Relaxed structures: Immm CsS(011) on P42/mnm CoF2(100)

3 cells of CsS(011) on 6 of CoF2(100), with [11-1] along [001]; the film is strained by +0.8% and −1.2% in the plane and +0.4% along its normal. The learned potential PET-MAD placed the film on the substrate, for up to three pairs of terminations. DFT then relaxed up to 6 Å on each side of the interface, with the rest of the substrate held and the rest of the film rigid, and the same atoms of each slab alone.

The interface (48 Co, 24 Cs, 96 F and 24 S atoms), relaxed in r2SCAN+rVV10:
192
Lattice="6.3578 0 0 0 13.8949 0 0 0 53.76" pbc="T T F"
F 3.176 1.695 6.655
F 6.355 1.695 6.655
F 3.176 6.327 6.655
F 6.355 6.327 6.655
F 3.176 10.959 6.655
F 6.355 10.959 6.655
Co 1.587 2.273 7.61
Co 4.766 2.273 7.61
Co 1.587 6.904 7.61
Co 4.766 6.904 7.61
Co 1.587 11.536 7.61
Co 4.766 11.536 7.61
F 0 3.332 8.487
F 3.179 3.332 8.487
F 0 7.963 8.487
F 3.179 7.963 8.487
F 0 12.595 8.487
F 3.179 12.595 8.487
F 1.589 0.962 9.106
F 4.768 0.962 9.106
F 1.589 5.594 9.106
F 4.768 5.594 9.106
F 1.589 10.225 9.106
F 4.768 10.225 9.106
Co -0.001 0.003 9.987
Co 3.178 0.003 9.987
Co -0.001 4.634 9.987
Co 3.178 4.634 9.987
Co -0.001 9.266 9.987
Co 3.178 9.266 9.987
F 1.588 3.704 10.886
F 4.767 3.704 10.886
F 1.588 8.336 10.886
F 4.767 8.336 10.886
F 1.588 12.967 10.886
F 4.767 12.967 10.886
F 0 1.393 11.422
F 3.179 1.393 11.422
F 0 6.025 11.422
F 3.179 6.025 11.422
F 0 10.656 11.422
F 3.179 10.656 11.422
Co 1.589 2.316 12.328
Co 4.768 2.316 12.328
Co 1.589 6.947 12.328
Co 4.768 6.947 12.328
Co 1.589 11.579 12.328
Co 4.768 11.579 12.328
F 0 3.226 13.238
F 3.179 3.226 13.238
F 0 7.858 13.238
F 3.179 7.858 13.238
F 0 12.489 13.238
F 3.179 12.489 13.238
F 1.589 0.91 13.733
F 4.768 0.91 13.733
F 1.589 5.542 13.733
F 4.768 5.542 13.733
F 1.589 10.174 13.733
F 4.768 10.174 13.733
Co 0 0 14.644
Co 3.179 0 14.644
Co 0 4.632 14.644
Co 3.179 4.632 14.644
Co 0 9.263 14.644
Co 3.179 9.263 14.644
F 1.589 3.721 15.554
F 4.768 3.721 15.554
F 1.589 8.353 15.554
F 4.768 8.353 15.554
F 1.589 12.985 15.554
F 4.768 12.985 15.554
F 0 1.405 16.049
F 3.179 1.405 16.049
F 0 6.037 16.049
F 3.179 6.037 16.049
F 0 10.669 16.049
F 3.179 10.669 16.049
Co 1.589 2.316 16.959
Co 4.768 2.316 16.959
Co 1.589 6.947 16.959
Co 4.768 6.947 16.959
Co 1.589 11.579 16.959
Co 4.768 11.579 16.959
F 0 3.226 17.87
F 3.179 3.226 17.87
F 0 7.858 17.87
F 3.179 7.858 17.87
F 0 12.489 17.87
F 3.179 12.489 17.87
F 1.589 0.91 18.365
F 4.768 0.91 18.365
F 1.589 5.542 18.365
F 4.768 5.542 18.365
F 1.589 10.174 18.365
F 4.768 10.174 18.365
Co 0 0 19.275
Co 3.179 0 19.275
Co 0 4.632 19.275
Co 3.179 4.632 19.275
Co 0 9.263 19.275
Co 3.179 9.263 19.275
F 1.591 3.712 20.183
F 4.768 3.716 20.196
F 1.594 8.348 20.195
F 4.768 8.345 20.187
F 1.585 12.985 20.194
F 4.77 12.98 20.183
F 3.174 1.383 20.733
F 6.349 1.383 20.732
F 0.013 6.019 20.726
F 3.187 6.015 20.734
F 0.005 10.653 20.729
F 3.173 10.659 20.718
Co 1.585 2.319 21.614
Co 4.758 2.323 21.631
Co 4.779 6.948 21.616
Co 1.605 6.956 21.628
Co 1.584 11.593 21.624
Co 4.771 11.591 21.61
F 0.007 3.262 22.504
F 3.163 3.277 22.521
F 0.002 7.903 22.493
F 3.207 7.892 22.538
F 3.181 12.536 22.488
F 6.345 12.541 22.542
F 4.722 1.008 23.138
F 1.608 5.636 23.132
F 1.618 10.288 23.143
F 4.769 10.269 23.1
F 1.555 1.036 23.16
F 4.816 5.654 23.15
Co 0.027 9.254 23.95
Co 6.281 0.013 24.035
Co 0.056 4.571 24.004
Co 3.239 4.637 23.997
Co 3.211 9.239 24.033
Co 3.08 13.837 23.98
F 4.821 3.857 24.888
F 1.593 8.504 24.883
F 1.502 13.198 24.959
F 4.652 13.278 25.004
F 1.663 4.088 25.066
F 4.838 8.781 25.061
Cs 3.521 2.34 27.147
Cs 5.765 11.577 27.182
Cs 1.346 6.926 27.312
S 0.313 0.98 27.852
S 4.465 5.579 27.902
S 2.521 10.211 27.935
S 5.42 0.383 29.428
S 3.275 4.995 29.525
S 1.242 9.655 29.502
Cs 0.08 3.649 30.002
Cs 4.399 8.279 30.023
Cs 2.249 12.952 29.987
Cs 5.576 0.422 32.98
Cs 3.457 5.054 32.98
Cs 1.337 9.686 32.98
S 0.269 3.714 33.557
S 4.508 8.345 33.557
S 2.388 12.977 33.557
S 5.353 3.069 35.113
S 3.234 7.701 35.113
S 1.114 12.332 35.113
Cs 2.162 1.733 35.688
Cs 0.043 6.364 35.688
Cs 4.281 10.996 35.688
Cs 5.523 3.178 38.66
Cs 3.403 7.81 38.66
Cs 1.284 12.442 38.66
S 2.335 1.838 39.236
S 0.216 6.47 39.236
S 4.455 11.101 39.236
S 1.061 1.193 40.792
S 5.3 5.825 40.792
S 3.18 10.456 40.792
Cs 2.109 4.489 41.367
Cs 6.347 9.12 41.367
Cs 4.228 13.752 41.367
Cs 1.219 1.295 44.337
Cs 5.458 5.927 44.337
Cs 3.338 10.558 44.337
S 2.258 4.559 44.867
S 0.138 9.191 44.867
S 4.377 13.823 44.867
S 1.023 4.001 46.498
S 5.261 8.633 46.498
S 3.142 13.264 46.498
Cs 4.143 2.611 47.029
Cs 2.023 7.243 47.029
Cs 6.262 11.875 47.029

The strained slab of Immm CsS(011) alone (24 Cs and 24 S atoms), relaxed in r2SCAN+rVV10:
48
Lattice="6.3578 0 0 0 13.8949 0 0 0 33.6" pbc="T T F"
Cs 3.582 2.35 6.963
Cs 1.463 6.979 6.952
Cs 5.701 11.611 6.955
S 0.328 0.965 7.474
S 4.567 5.596 7.473
S 2.448 10.225 7.47
S 5.471 0.405 9.117
S 3.35 5.042 9.117
S 1.233 9.667 9.112
Cs 0.144 3.669 9.635
Cs 4.386 8.303 9.634
Cs 2.268 12.928 9.631
Cs 5.624 0.455 12.6
Cs 3.505 5.087 12.6
Cs 1.386 9.718 12.6
S 0.318 3.746 13.177
S 4.556 8.378 13.177
S 2.437 13.009 13.177
S 5.401 3.101 14.733
S 3.282 7.733 14.733
S 1.163 12.365 14.733
Cs 2.21 1.765 15.308
Cs 0.091 6.397 15.308
Cs 4.33 11.029 15.308
Cs 5.571 3.211 18.279
Cs 3.452 7.842 18.279
Cs 1.333 12.474 18.279
S 2.384 1.87 18.856
S 0.265 6.502 18.856
S 4.503 11.134 18.856
S 1.11 1.226 20.413
S 5.348 5.857 20.413
S 3.229 10.489 20.413
Cs 2.157 4.521 20.987
Cs 0.038 9.153 20.987
Cs 4.276 13.784 20.987
Cs 1.268 1.328 23.957
Cs 5.506 5.959 23.957
Cs 3.387 10.591 23.957
S 2.306 4.592 24.487
S 0.187 9.223 24.487
S 4.425 13.855 24.487
S 1.071 4.033 26.118
S 5.31 8.665 26.118
S 3.191 13.297 26.118
Cs 4.191 2.644 26.648
Cs 2.072 7.276 26.648
Cs 6.31 11.907 26.648
